Relaxed point defects in SnBe2O4 (R-3)

Each is one defect in a periodic cell, named by the atoms that it adds and removes. Nearby atoms may have rearranged, and its site needn't be the most stable one. Unless it was free, the lattice is the bulk crystal's, which may come from another functional.

Sn in place of one O atom (Be24O47Sn13, charge +2), loosely relaxed in r2SCAN:
84
Lattice="6.5686 -3.7924 5.8613 -6.5686 -3.7924 5.8613 0 -7.5848 -5.8613" pbc="T T T"
O -1.742 -8.967 -3.634
O 2.091 -8.41 -3.632
Be -1.538 -9.781 -2.226
Be -1.178 -5.163 -2.21
O 1.987 -6.287 -2.03
O 0.147 -9.913 -1.929
O -2.036 -6.559 -1.947
Sn 0.017 -7.586 -1.102
O -1.999 -8.88 -0.902
O -0.104 -5.188 -0.949
Be -2.707 -7.374 -0.676
Be 1.558 -5.312 -0.673
Be 0.923 -10.346 -0.6
O 4.386 -10.155 0.474
Sn 2.67 -8.075 0.466
O 0.01 -2.625 0.536
O -4.262 -10.029 0.553
O 0.251 -9.913 0.748
O -2.023 -6.759 0.729
O 1.741 -6.15 0.689
Be -3.891 -11.751 0.764
O -2.282 -11.685 0.753
Sn -1.763 -9.835 0.811
Be 5.465 -8.845 0.772
O 4.559 -7.54 0.791
Sn -1.045 -4.995 0.784
O -2.381 -3.609 0.796
Be -1.67 -2.155 0.796
Be 1.719 -5.431 2.111
O 1.962 -11.468 2.163
Sn 3.836 -10.995 2.178
Be 1.093 -10.102 2.18
O 6.172 -9.157 2.216
Sn -5.007 -9.09 2.152
O -4.277 -7.307 2.191
Be -2.65 -7.233 2.184
O 2.424 -3.962 2.157
Sn 1.087 -2.573 2.208
O 2.33 -8.946 2.372
O 0.03 -4.89 2.447
O -2.201 -8.862 2.464
Be -3.787 -11.387 3.401
O 0.041 -10.117 3.439
O -2.138 -6.31 3.448
O 2.221 -6.329 3.376
O -2.287 -11.274 3.643
Be 2.748 -7.915 3.604
O 1.717 -13.675 3.69
Sn -1.024 -12.796 3.715
Be -1.556 -9.794 3.704
O 4.366 -7.789 3.739
O -6.155 -6.041 3.681
Sn 5.008 -5.952 3.681
Be -1.08 -5.03 3.725
Sn -3.956 -4.056 3.698
O -2.029 -3.694 3.712
O 4.431 -3.041 3.671
Be 1.635 -12.908 5.099
O 2.328 -11.434 5.128
Sn 1.047 -9.938 5.123
O -1.667 -9.089 5.134
O 2.124 -8.287 5.106
O -4.492 -7.633 5.089
Sn -2.557 -7.333 5.093
Be -5.448 -6.302 5.099
Sn 1.628 -5.542 5.077
O -0.344 -5.278 5.134
O 2.181 -3.621 5.096
Be 3.844 -3.519 5.094
O 4.326 -5.108 5.348
O 0.005 -12.624 5.39
O -4.422 -5.016 5.365
Be -1.439 -9.845 6.628
Be 2.604 -7.716 6.614
Be -1.15 -5.276 6.605
O 0.167 -10.028 6.846
O -2.075 -6.565 6.797
O 1.976 -6.264 6.834
O -1.947 -8.923 7.842
O 2.139 -8.625 7.851
O -0.158 -5.193 7.853
Be -2.555 -7.461 8.04
Be 1.421 -5.389 8.049
Be 1.188 -9.891 8.069

Sn in place of one O atom (Be24O47Sn13, charge +4), loosely relaxed in r2SCAN:
84
Lattice="6.5686 -3.7924 5.8613 -6.5686 -3.7924 5.8613 0 -7.5848 -5.8613" pbc="T T T"
O -0.27 -5.527 -3.731
Be -1.187 -5.292 -2.3
Be -1.414 -9.789 -2.199
Be 2.574 -7.767 -2.093
O 0.168 -10.019 -1.994
O -2.205 -6.496 -2.022
O 1.977 -6.298 -1.927
O -1.944 -8.883 -0.982
O -0.226 -5.125 -1.041
Be 1.231 -10.048 -0.861
O 2.086 -8.675 -0.858
Be -2.562 -7.426 -0.755
Be 1.338 -5.36 -0.822
O 0.017 -2.484 0.431
O 4.47 -10.309 0.497
O -4.167 -10.118 0.503
Sn 4.418 -6.953 0.545
Sn -1.804 -9.848 0.687
Be 5.807 -9.583 0.702
O -2.013 -6.868 0.722
O 1.509 -6.073 0.714
Sn -1.051 -5.135 0.73
O -2.318 -3.674 0.708
Be -1.632 -2.225 0.75
Be -3.764 -11.802 0.823
O 0.262 -9.742 0.8
Sn 1.386 -8.014 0.821
O -2.156 -11.765 0.886
O 2.37 -3.847 2.025
O -4.37 -7.35 2.097
Be -2.72 -7.249 2.117
Sn 1.018 -2.416 2.132
O -4.398 -12.17 2.243
O 1.971 -11.475 2.211
Sn 3.887 -11.187 2.186
Sn -4.833 -9.244 2.204
Be 1.599 -5.269 2.17
O -1.692 -1.511 2.189
Be 1.02 -10.227 2.274
O -2.308 -8.961 2.418
O -0.015 -4.888 2.41
O 2.033 -8.842 2.469
O 4.374 -7.783 3.345
O 2.205 -6.247 3.339
O -2.187 -6.295 3.356
O -0.027 -10.211 3.532
Be 2.735 -7.837 3.566
O -6.122 -5.924 3.631
O 4.423 -3.04 3.642
O 1.781 -13.735 3.684
Sn -1.073 -12.755 3.67
Be -1.627 -9.752 3.696
Sn 5.052 -5.999 3.735
Be -1.045 -5.009 3.698
Sn -3.888 -4.102 3.654
O -1.992 -3.706 3.799
O -2.334 -11.255 3.969
O -4.64 -7.685 5.034
Sn -2.81 -7.082 5.041
Be 1.71 -12.971 5.08
Sn 1.214 -9.944 5.079
O 2.184 -8.24 5.069
Be -5.497 -6.329 5.066
Sn 1.641 -5.508 5.088
O -0.334 -5.359 5.11
O 2.231 -3.638 5.113
Be 3.838 -3.544 5.077
O 2.371 -11.496 5.152
O -1.804 -8.914 5.164
O -4.157 -5.21 5.348
O 4.297 -5.154 5.324
O 0.008 -12.768 5.354
Be -1.057 -8.445 6.64
Be 2.671 -7.7 6.583
Be -1.021 -5.335 6.584
O 0.063 -9.71 6.71
O -1.762 -6.858 6.733
O 2.036 -6.255 6.833
O 2.177 -8.648 7.791
O -1.994 -8.961 7.859
O -0.102 -5.248 7.871
Be 1.199 -9.878 8.031
Be -2.653 -7.443 8.1
Be 1.468 -5.439 8.078

Sn in place of one O atom (Be24O47Sn13, charge +6), loosely relaxed in r2SCAN:
84
Lattice="6.5686 -3.7924 5.8613 -6.5686 -3.7924 5.8613 0 -7.5848 -5.8613" pbc="T T T"
O -0.009 -5.792 -3.765
O 2.041 -8.383 -3.524
Be -0.944 -5.495 -2.488
Be -1.411 -9.784 -2.19
O -2.111 -6.487 -2.107
Be 2.167 -7.793 -1.98
O 0.15 -10.05 -1.943
O 2.075 -6.258 -1.896
O -0.226 -4.976 -1.213
O -1.826 -8.849 -0.953
Be 1.376 -5.312 -0.856
Be -2.437 -7.431 -0.843
Be 1.167 -9.978 -0.733
O 1.734 -8.489 -0.67
O -0.016 -2.681 0.447
O 4.628 -10.357 0.459
O -4.079 -10.164 0.49
Sn -1.888 -10.071 0.575
O -2.377 -3.751 0.558
Be 6.03 -9.753 0.682
O 1.282 -5.958 0.699
Sn -0.845 -4.945 0.667
Be -1.702 -2.275 0.691
O 0.128 -9.912 0.762
Sn 0.555 -7.833 0.768
O -1.469 -6.943 0.792
Be -3.825 -11.897 0.918
O -2.223 -11.923 1.097
O 2.415 -3.831 2.01
Sn 3.911 -11.21 2.112
O -4.198 -7.304 2.061
Be 0.9 -10.167 2.21
Sn -4.611 -9.214 2.215
Be -2.521 -7.27 2.155
Be 1.595 -5.221 2.16
Sn 0.973 -2.495 2.182
O -1.727 -1.58 2.153
O 1.981 -11.345 2.252
O -2.28 -9.066 2.394
O 1.414 -8.576 2.423
O 4.605 -7.805 2.477
O -0.012 -4.726 2.481
O -2.086 -6.295 3.384
O 2.151 -6.169 3.393
O -0.118 -10.399 3.556
Be 1.951 -7.706 3.556
Sn 5.013 -6.175 3.641
O -6.15 -5.99 3.609
O 1.887 -13.657 3.681
Sn -0.992 -12.696 3.734
Sn -3.932 -4.087 3.665
Be -1.619 -9.716 3.772
Be -1.028 -4.951 3.762
O -2.045 -3.684 3.979
O -2.268 -11.342 4.591
Sn 1.215 -10.075 5.042
O 1.954 -8.244 5.036
O -4.598 -7.667 4.99
Be -5.519 -6.368 5.049
Be 3.928 -3.504 5.016
Be 1.824 -12.961 5.092
Sn -2.791 -7.028 5.07
Sn 1.666 -5.314 5.145
O 2.318 -3.479 5.146
O 2.531 -11.483 5.203
O -1.77 -8.887 5.176
O -0.315 -5.274 5.182
O 4.318 -5.217 5.205
O 0.148 -12.744 5.395
O -4.203 -5.215 5.37
Sn -1.925 -10.739 6.5
Be 2.597 -7.684 6.549
Be -1.043 -8.397 6.609
O 0.044 -9.866 6.68
O -1.695 -6.879 6.745
Be -0.986 -5.374 6.667
O 2.118 -6.169 6.827
O -2.019 -9.012 7.788
O 2.091 -8.595 7.791
O -0.047 -5.265 7.92
Be 1.255 -9.922 8.054
Be -2.617 -7.401 8.1
Be 1.518 -5.376 8.098
O -2.079 -6.774 9.474

Sn in place of one O atom (Be24O47Sn13, charge -2), loosely relaxed in r2SCAN:
84
Lattice="6.5686 -3.7924 5.8613 -6.5686 -3.7924 5.8613 0 -7.5848 -5.8613" pbc="T T T"
O -1.769 -9.043 -3.578
O -0.496 -5.611 -3.536
Be 2.608 -7.69 -2.213
Be -1.321 -5.223 -2.234
Be -1.35 -9.706 -2.095
O 1.741 -6.311 -2.06
O 0.217 -9.961 -2.044
O 2.332 -8.846 -1.188
O -0.357 -4.973 -1.028
Be 1.312 -10.024 -0.875
Be 1.173 -5.366 -0.913
O -1.765 -8.811 -0.836
Be -4.655 -9.265 -0.641
Be -2.619 -7.451 -0.64
O 4.426 -10.449 0.521
O -3.735 -10.164 0.498
O 0.627 -9.558 0.531
O 0.023 -2.351 0.484
Sn 2.123 -7.942 0.672
O 1.102 -6.092 0.671
Be -3.528 -11.749 0.783
O -2.171 -6.789 0.792
Sn -0.956 -5.262 0.81
Be -1.641 -2.261 0.828
O -1.945 -11.788 0.854
Sn -1.562 -9.784 0.888
Be 5.803 -9.757 0.87
O -2.199 -3.742 0.924
O 2.285 -3.879 1.936
Sn -4.97 -9.215 2.002
O -4.269 -4.807 2.043
O -4.298 -12.12 2.118
Be 0.977 -10.026 2.096
O -4.636 -7.253 2.113
Be -2.981 -7.17 2.114
Be 1.494 -5.311 2.142
Sn 1.11 -2.328 2.125
O 1.811 -11.439 2.251
Sn 3.744 -11.144 2.294
O -2.691 -8.757 2.432
O 2.088 -8.887 2.541
O -0.032 -4.901 2.542
O -0.504 -9.899 2.643
O 2.201 -6.223 3.263
O 4.329 -7.698 3.393
O -2.311 -6.185 3.382
Be -1.805 -9.609 3.519
Be 2.737 -7.828 3.581
Sn 4.929 -5.828 3.584
O 4.44 -3.567 3.589
O 1.903 -13.698 3.748
Sn -3.749 -4.061 3.736
Sn -1.066 -12.976 3.788
Be -1.009 -5.006 3.79
O -2.437 -11.036 3.862
O -1.875 -3.653 3.946
O 4.234 -10.255 3.959
Sn 1.082 -9.934 4.992
O -1.743 -8.815 5.019
O -4.738 -7.672 5.001
Sn -2.882 -7.128 4.999
O 2.22 -7.994 5.142
Be -5.587 -6.284 5.053
Sn 1.687 -5.737 5.136
O -0.302 -5.566 5.135
O 2.177 -3.799 5.086
Be 3.771 -3.75 5.102
O 2.399 -11.553 5.296
O 4.218 -5.337 5.388
O -4.113 -5.212 5.362
O 0.556 -13.334 6.031
Sn -1.797 -11 6.001
Be -1.119 -8.48 6.564
Be -0.984 -5.449 6.629
Be 2.776 -7.676 6.681
O -1.909 -6.879 6.731
O 0.203 -9.202 6.824
O 2.199 -6.191 6.968
O -2.175 -9.128 7.601
O -0.096 -5.574 7.899
Be 1.112 -9.659 8.031
Be -2.736 -7.629 7.98
Be 1.446 -5.449 8.139
O 0.345 -9.562 9.541

Sn in place of one O atom (Be24O47Sn13, charge -4), loosely relaxed in r2SCAN:
84
Lattice="6.5686 -3.7924 5.8613 -6.5686 -3.7924 5.8613 0 -7.5848 -5.8613" pbc="T T T"
Be -1.388 -9.914 -2.213
Sn -0.004 -7.589 -1.992
O -2.079 -6.534 -1.964
O 0.229 -10.03 -1.873
O -0.128 -5.351 -1.014
O -1.704 -8.777 -0.938
Be -2.515 -7.342 -0.669
Be 1.511 -5.383 -0.652
Be 0.967 -10.142 -0.524
O 4.689 -9.76 -0.186
O -0.468 -2.735 -0.104
O -3.827 -10.186 0.148
Sn 2.449 -7.96 0.454
Sn -1.779 -9.856 0.734
O 4.383 -7.408 0.672
Sn -1.053 -4.976 0.7
Be -3.694 -11.773 0.78
O -2.102 -11.776 0.776
O 0.234 -9.957 0.833
Be 5.343 -8.628 0.759
O -2.062 -6.708 0.773
O 1.666 -6.085 0.792
Be -1.78 -2.252 0.797
O -2.492 -3.684 0.899
Sn 3.8 -11.043 2.011
Sn -5.184 -9.256 2.065
O 4.601 -5.28 2.097
Sn 1.186 -2.463 2.082
Be 1.068 -10.049 2.247
O 5.913 -8.759 2.225
O -4.338 -7.392 2.2
Be -2.725 -7.274 2.162
Be 1.586 -5.433 2.234
O -4.136 -12.083 2.319
O -1.702 -1.595 2.274
O 1.843 -11.469 2.408
O -2.123 -8.844 2.418
O 2.196 -8.803 2.363
O -0.09 -5.034 2.439
O 2.392 -4.057 2.418
Be -3.577 -11.166 3.424
O 0.091 -9.888 3.501
O 2.009 -6.387 3.488
O -2.235 -6.328 3.491
Be 5.205 -8.911 3.611
O -6.058 -5.896 3.609
O 4.532 -3.256 3.575
O 1.702 -13.746 3.684
O -2.088 -11.21 3.667
Be -1.472 -9.703 3.713
Be 2.597 -7.91 3.687
Be -1.063 -5.12 3.762
Sn -3.932 -4.101 3.771
O -1.997 -3.765 3.838
Sn -1.068 -12.902 3.89
O 4.218 -7.742 3.886
Sn 5.109 -5.987 3.869
O -4.328 -9.975 4.053
Be 3.881 -3.414 5.034
Be 1.883 -12.933 5.057
Sn -2.723 -7.342 5.102
Be -5.56 -6.316 5.083
Sn 1.738 -5.347 5.134
O 2.564 -11.504 5.161
Sn 1.093 -10.207 5.153
O -1.71 -9.012 5.156
O 2.082 -8.45 5.179
O -4.65 -7.641 5.204
O -0.283 -5.386 5.169
O 2.239 -3.42 5.247
O 0.264 -12.285 5.328
O -4.382 -5.118 5.432
O 4.052 -5.087 5.371
Be 2.515 -7.766 6.628
Be -1.47 -9.801 6.654
Be -1.106 -5.404 6.68
O 0.147 -9.967 6.841
O -2.138 -6.677 6.821
O 1.926 -6.249 6.852
O 2.141 -8.633 7.893
O -0.208 -5.371 7.982
Be 1.209 -9.919 8.05
Be -2.598 -7.629 8.087
Be 1.361 -5.398 8.122

Sn in place of one O atom (Be24O47Sn13, charge +3, atomic moments summing to 0.8 μB), loosely relaxed in r2SCAN:
84
Lattice="6.5686 -3.7924 5.8613 -6.5686 -3.7924 5.8613 0 -7.5848 -5.8613" pbc="T T T"
O -0.26 -5.525 -3.713
O 2.104 -8.346 -3.607
Be -1.149 -5.302 -2.261
Be -1.362 -9.777 -2.185
Be 2.484 -7.752 -2.106
O 0.224 -9.979 -1.957
O -2.166 -6.513 -2.029
O 2.021 -6.256 -1.953
O -1.889 -8.861 -0.962
O -0.147 -5.237 -0.973
Be -2.563 -7.414 -0.758
Be 1.455 -5.351 -0.773
Be 1.233 -9.972 -0.725
O 1.987 -8.484 -0.641
O 4.481 -10.228 0.503
O -4.156 -10.084 0.512
Sn 3.669 -7.572 0.456
O 0.031 -2.593 0.461
Sn -1.83 -9.867 0.699
Be 5.841 -9.501 0.702
O -2.072 -6.785 0.721
O 1.892 -6.115 0.707
Sn -1.093 -5.042 0.722
O -2.366 -3.613 0.677
Be -1.603 -2.193 0.711
Be -3.805 -11.797 0.815
O 0.247 -9.908 0.757
O -2.202 -11.738 0.904
Sn 0.685 -7.807 0.92
O -4.316 -7.336 2.133
Be -2.705 -7.225 2.141
Be 1.751 -5.291 2.14
O 2.409 -3.85 2.114
O 2.024 -11.439 2.196
Sn 3.94 -11.187 2.167
Be 1.057 -10.195 2.199
Sn -4.838 -9.198 2.198
Sn 1.055 -2.448 2.156
O -1.62 -1.495 2.175
O 1.922 -8.696 2.328
O -2.238 -8.937 2.43
O 0.04 -5.002 2.367
O -2.19 -6.274 3.38
O 2.299 -6.201 3.397
O -0.026 -10.3 3.495
O 4.357 -7.836 3.453
O 1.855 -13.707 3.645
Be 2.678 -7.837 3.557
O -6.142 -5.997 3.63
Sn -3.861 -4.102 3.64
Sn -1.014 -12.695 3.65
Be -1.625 -9.779 3.745
Sn 5.016 -6.005 3.66
Be -1.033 -5.038 3.68
O -1.95 -3.699 3.734
O -2.396 -11.301 4
O 2.136 -8.286 5.045
O -4.576 -7.659 5.045
Be 3.905 -3.511 5.049
Be 1.737 -12.978 5.056
O 2.404 -11.514 5.129
Sn 1.187 -10.006 5.064
O -1.69 -8.919 5.123
Sn -2.705 -7.162 5.067
Be -5.469 -6.319 5.055
Sn 1.628 -5.39 5.081
O -0.344 -5.344 5.1
O 2.288 -3.546 5.139
O 0.07 -12.792 5.337
O -4.264 -5.108 5.344
O 4.4 -5.092 5.299
Be 2.613 -7.688 6.548
Be -1.121 -9.12 6.584
Be -1.077 -5.315 6.587
O 0.166 -9.931 6.747
O -1.995 -6.607 6.775
O 2.05 -6.21 6.783
O -1.935 -8.865 7.85
O 2.155 -8.62 7.785
O -0.073 -5.225 7.83
Be 1.203 -9.896 8.03
Be 1.497 -5.418 8.049
Be -2.575 -7.378 8.062
O -2.111 -6.754 9.511

Sn in place of one O atom (Be24O47Sn13, charge +5, atomic moments summing to 0.8 μB), loosely relaxed in r2SCAN:
84
Lattice="6.5686 -3.7924 5.8613 -6.5686 -3.7924 5.8613 0 -7.5848 -5.8613" pbc="T T T"
O -0.21 -5.461 -3.722
O 2.043 -8.398 -3.591
Be -1.194 -5.325 -2.325
Be -1.373 -9.774 -2.187
Be 2.358 -7.79 -2.122
O -2.167 -6.584 -2.113
O 2.007 -6.26 -1.965
O 0.21 -9.933 -1.926
Be -2.647 -7.568 -1.027
O -0.222 -5.22 -1.032
O -1.917 -8.91 -0.946
Be 1.341 -5.338 -0.877
Be 1.229 -9.95 -0.713
O 1.903 -8.406 -0.605
Sn 3.614 -7.021 0.241
O 4.544 -10.223 0.433
O -0.006 -2.674 0.447
O -4.133 -10.131 0.526
Sn -1.897 -10.025 0.657
Be 5.863 -9.465 0.711
O 1.724 -6.078 0.712
O -2.371 -3.669 0.668
Be -1.654 -2.218 0.702
O 0.159 -9.848 0.774
Sn -0.948 -4.928 0.751
Be -3.838 -11.879 0.866
Sn 0.62 -7.83 0.921
O -2.224 -11.916 0.962
O -1.27 -6.963 1.007
O 4.473 -5.266 1.932
Sn 3.918 -11.192 2.035
O 2.459 -3.793 1.961
O -4.16 -7.273 2.072
O 1.995 -11.381 2.211
Be 0.982 -10.164 2.243
Sn -4.778 -9.127 2.189
Be -2.473 -7.335 2.236
Be 1.754 -5.221 2.183
Sn 0.996 -2.507 2.173
O -1.658 -1.519 2.157
O -2.245 -9.034 2.409
O 1.678 -8.629 2.424
O 0.111 -4.801 2.441
O 4.278 -7.891 3.33
O 2.288 -6.151 3.395
Be 2.596 -7.808 3.535
O -2.041 -6.354 3.456
O -0.087 -10.329 3.553
Sn 4.984 -6.09 3.636
O 1.869 -13.668 3.684
Sn -1.007 -12.727 3.683
Be -1.654 -9.814 3.72
Sn -3.863 -4.057 3.684
Be -0.98 -5.02 3.76
O -1.947 -3.712 3.823
O -2.443 -11.361 4.059
O -4.648 -7.685 4.96
Be -5.531 -6.35 5.021
Be 3.935 -3.509 5.005
Be 1.73 -12.957 5.086
Sn 1.172 -9.963 5.073
O 2.129 -8.245 5.056
Sn -2.823 -7.089 5.108
Sn 1.701 -5.364 5.119
O 2.315 -3.493 5.121
O 2.41 -11.477 5.188
O -1.967 -9.059 5.177
O -0.263 -5.276 5.158
O -4.217 -5.208 5.342
O 4.352 -5.14 5.271
O 0.09 -12.727 5.357
Be -1.093 -8.739 6.62
Be 2.611 -7.683 6.571
Be -0.973 -5.412 6.608
O 0.155 -9.707 6.736
O -1.667 -6.938 6.705
O 2.109 -6.176 6.835
O 2.19 -8.591 7.83
O -0.057 -5.241 7.878
Be 1.233 -9.843 8.015
Be -2.551 -7.453 8.055
Be 1.51 -5.385 8.083
O 0.396 -9.79 9.463
O -2.053 -6.829 9.451

Sn in place of one O atom (Be24O47Sn13, charge -1, atomic moments summing to 0.8 μB), loosely relaxed in r2SCAN:
84
Lattice="6.5686 -3.7924 5.8613 -6.5686 -3.7924 5.8613 0 -7.5848 -5.8613" pbc="T T T"
O -1.764 -9.053 -3.589
O -0.49 -5.576 -3.539
Be 2.597 -7.67 -2.236
Be -1.311 -5.239 -2.222
Be -1.351 -9.712 -2.097
O 1.758 -6.295 -2.077
O 0.225 -9.944 -2.046
O 2.317 -8.776 -1.144
O -0.335 -5.028 -1.007
Be 1.3 -9.996 -0.878
Be 1.203 -5.375 -0.91
O -1.781 -8.827 -0.837
Be -4.661 -9.267 -0.65
Be -2.608 -7.451 -0.645
O 4.43 -10.433 0.529
O -3.755 -10.16 0.509
O 0.621 -9.55 0.535
O 0.005 -2.375 0.473
Sn 2.108 -7.961 0.7
O 1.209 -6.12 0.679
Be -3.539 -11.749 0.79
O -2.166 -6.789 0.786
Sn -0.979 -5.244 0.812
Be -1.657 -2.261 0.817
O -1.953 -11.78 0.851
Sn -1.556 -9.784 0.894
Be 5.808 -9.765 0.88
O -2.233 -3.739 0.896
O 4.379 -5.297 1.797
Sn -4.971 -9.205 1.997
O 2.289 -3.875 1.957
O -4.305 -12.14 2.128
Be 0.978 -10.047 2.089
O -4.611 -7.258 2.118
Be -2.96 -7.176 2.114
Be 1.523 -5.316 2.148
Sn 1.091 -2.339 2.109
O 1.821 -11.442 2.24
Sn 3.756 -11.161 2.284
O -2.65 -8.752 2.417
O 2.104 -8.876 2.523
O -0.022 -4.918 2.519
O -0.477 -9.908 2.665
O 2.201 -6.238 3.3
O -2.309 -6.184 3.381
Be -1.792 -9.597 3.5
O 4.324 -7.722 3.451
Be 2.736 -7.849 3.618
Sn 4.925 -5.857 3.606
O 4.441 -3.458 3.602
O 1.909 -13.699 3.739
Sn -3.749 -4.067 3.723
Sn -1.045 -12.969 3.787
O -2.435 -11.038 3.808
Be -1.011 -5.008 3.778
O 4.245 -10.271 3.949
O -1.874 -3.657 3.917
Sn 1.08 -9.956 5.036
O -1.767 -8.837 5.038
O -4.738 -7.675 5.01
Sn -2.885 -7.121 5.003
O 2.193 -8.121 5.146
Be -5.589 -6.293 5.054
Sn 1.686 -5.658 5.13
O -0.302 -5.538 5.13
O 2.192 -3.74 5.081
Be 3.789 -3.707 5.099
O 2.395 -11.541 5.281
O 4.212 -5.306 5.374
O -4.115 -5.212 5.359
Sn -1.796 -10.984 5.889
O 0.54 -13.296 6.022
Be -1.143 -8.487 6.598
Be -0.989 -5.439 6.626
Be 2.742 -7.702 6.663
O -1.893 -6.881 6.722
O 0.151 -9.306 6.838
O 2.172 -6.206 6.929
O 2.253 -8.59 7.903
O -0.096 -5.564 7.901
Be -2.731 -7.587 8.007
Be 1.109 -9.691 8.054
Be 1.45 -5.458 8.132
O 0.339 -9.582 9.544

Sn in place of one Be atom (Be23O48Sn13, charge +2), loosely relaxed in r2SCAN:
84
Lattice="6.5686 -3.7924 5.8613 -6.5686 -3.7924 5.8613 0 -7.5848 -5.8613" pbc="T T T"
O 1.87 -8.522 -3.472
Be -1.236 -5.225 -2.194
Be -1.51 -9.807 -2.121
Be 2.551 -7.76 -2.106
O -2.186 -6.516 -1.97
O 1.972 -6.281 -1.965
O 0.064 -9.987 -1.823
O -2.131 -8.918 -0.966
O -0.165 -5.206 -0.978
O 2.204 -8.673 -0.91
Be -2.706 -7.431 -0.776
Be 1.227 -9.918 -0.714
Be 1.412 -5.429 -0.718
O 4.335 -10.146 0.508
O -0.018 -2.578 0.464
O -4.432 -10.032 0.586
O -1.75 -11.316 0.717
O 4.477 -7.497 0.745
Sn -1.079 -5.202 0.724
Be -1.677 -2.261 0.725
O 0.56 -9.604 0.788
Sn -1.368 -9.339 0.766
Be 5.399 -8.847 0.759
Sn 2.559 -7.906 0.828
O -2.032 -6.957 0.755
O 1.617 -6.155 0.759
O -2.374 -3.745 0.789
Sn -3.605 -11.883 0.852
O 2.32 -3.898 2.146
O 2.019 -11.451 2.178
Sn 3.955 -11.132 2.178
Be 1.157 -10.099 2.224
O 6.086 -9.15 2.198
O -4.361 -7.354 2.207
Be -2.755 -7.289 2.21
Be 1.658 -5.366 2.154
O -1.712 -1.536 2.204
Sn -5.093 -9.144 2.264
Sn 0.796 -2.68 2.269
O -0.034 -4.879 2.417
O -2.239 -8.867 2.462
O 2.242 -8.863 2.523
O -0.017 -10.193 3.418
O -2.196 -6.332 3.428
O 2.245 -6.263 3.393
O -2.419 -11.307 3.494
Sn -3.951 -4.012 3.476
Be -1.674 -9.838 3.644
Sn 4.922 -5.896 3.605
O 1.726 -13.663 3.696
Sn -1.076 -12.737 3.684
Be 2.742 -7.884 3.707
O 4.337 -7.755 3.711
Be -1.11 -5.086 3.72
O 4.416 -3.026 3.659
O -2.049 -3.756 3.762
Be -5.561 -6.413 5.022
Be 1.586 -12.902 5.119
Sn 1.014 -9.959 5.099
O -1.731 -9.06 5.097
O 2.057 -8.274 5.11
O -4.573 -7.696 5.111
Sn -2.66 -7.328 5.084
O -0.339 -5.475 5.105
Sn 1.66 -5.469 5.115
O -4.41 -5.099 5.1
O 2.194 -3.599 5.098
Be 3.809 -3.478 5.1
O 2.285 -11.444 5.157
O 4.288 -5.129 5.331
O -0.065 -12.607 5.366
Be -1.488 -9.786 6.574
Be 2.588 -7.746 6.552
Be -0.964 -5.195 6.554
O 0.087 -10.033 6.801
O -2.378 -6.209 6.756
O 2.061 -6.248 6.851
O 2.057 -8.683 7.734
O -2 -8.791 7.753
O -0.118 -5.331 7.856
Be 1.106 -9.944 8.033
Be -2.692 -7.363 8.073
Be 1.462 -5.372 8.07
O 0.322 -9.866 9.478

Sn in place of one Be atom (Be23O48Sn13, charge +1, atomic moments summing to 0.7 μB), loosely relaxed in r2SCAN:
84
Lattice="6.5686 -3.7924 5.8613 -6.5686 -3.7924 5.8613 0 -7.5848 -5.8613" pbc="T T T"
O 1.829 -8.488 -3.46
Be -1.237 -5.22 -2.186
Be -1.509 -9.813 -2.117
Be 2.545 -7.755 -2.108
O -2.19 -6.51 -1.965
O 1.972 -6.276 -1.948
O 0.064 -9.993 -1.806
O -2.146 -8.916 -0.981
O -0.169 -5.208 -0.97
O 2.222 -8.68 -0.915
Be -2.725 -7.432 -0.781
Be 1.236 -9.918 -0.716
Be 1.413 -5.412 -0.713
O 4.343 -10.156 0.506
O -0.022 -2.593 0.456
O -4.442 -10.017 0.576
O -1.722 -11.295 0.698
O -2.039 -6.971 0.742
Sn -1.08 -5.208 0.743
Be -1.669 -2.273 0.719
O 0.585 -9.579 0.786
Sn -1.357 -9.321 0.752
Be 5.394 -8.853 0.761
Sn 2.54 -7.906 0.835
O 4.462 -7.511 0.759
O 1.609 -6.15 0.766
O -2.377 -3.749 0.782
Sn -3.592 -11.871 0.864
O 2.032 -11.45 2.168
Sn 3.97 -11.139 2.182
Be 1.167 -10.101 2.221
O 6.08 -9.152 2.205
O -4.361 -7.354 2.206
Be -2.758 -7.293 2.209
Be 1.656 -5.354 2.159
O 2.318 -3.89 2.159
O -1.692 -1.542 2.201
Sn -5.092 -9.149 2.265
Sn 0.791 -2.664 2.269
O -0.024 -4.872 2.428
O -2.235 -8.867 2.463
O 2.244 -8.865 2.538
O -0.015 -10.211 3.391
O -2.196 -6.314 3.392
O 2.246 -6.263 3.389
O -2.425 -11.316 3.479
Sn -3.957 -4.017 3.497
Be -1.672 -9.853 3.627
Sn 4.925 -5.891 3.603
O 1.723 -13.655 3.692
Sn -1.078 -12.748 3.672
Be 2.743 -7.883 3.714
O 4.336 -7.751 3.722
Be -1.118 -5.085 3.712
O -2.048 -3.752 3.746
O 4.426 -3.05 3.662
Be -5.544 -6.416 5.027
Be 1.578 -12.892 5.118
O 2.264 -11.427 5.144
Sn 0.975 -9.95 5.097
O -1.694 -9.115 5.089
O 2.041 -8.268 5.113
O -4.556 -7.697 5.113
Sn -2.616 -7.338 5.085
O -0.349 -5.477 5.101
Sn 1.65 -5.472 5.11
O -4.434 -5.092 5.115
O 2.2 -3.603 5.103
Be 3.815 -3.491 5.105
O 4.294 -5.132 5.337
O -0.077 -12.604 5.362
Be -1.491 -9.808 6.575
Be 2.586 -7.744 6.556
Be -0.971 -5.185 6.555
O 0.083 -10.056 6.819
O -2.382 -6.183 6.793
O 2.068 -6.244 6.85
O -2.005 -8.792 7.74
O 2.045 -8.673 7.736
O -0.107 -5.326 7.845
Be 1.112 -9.949 8.038
Be -2.694 -7.357 8.063
Be 1.469 -5.37 8.069
O 0.326 -9.882 9.481
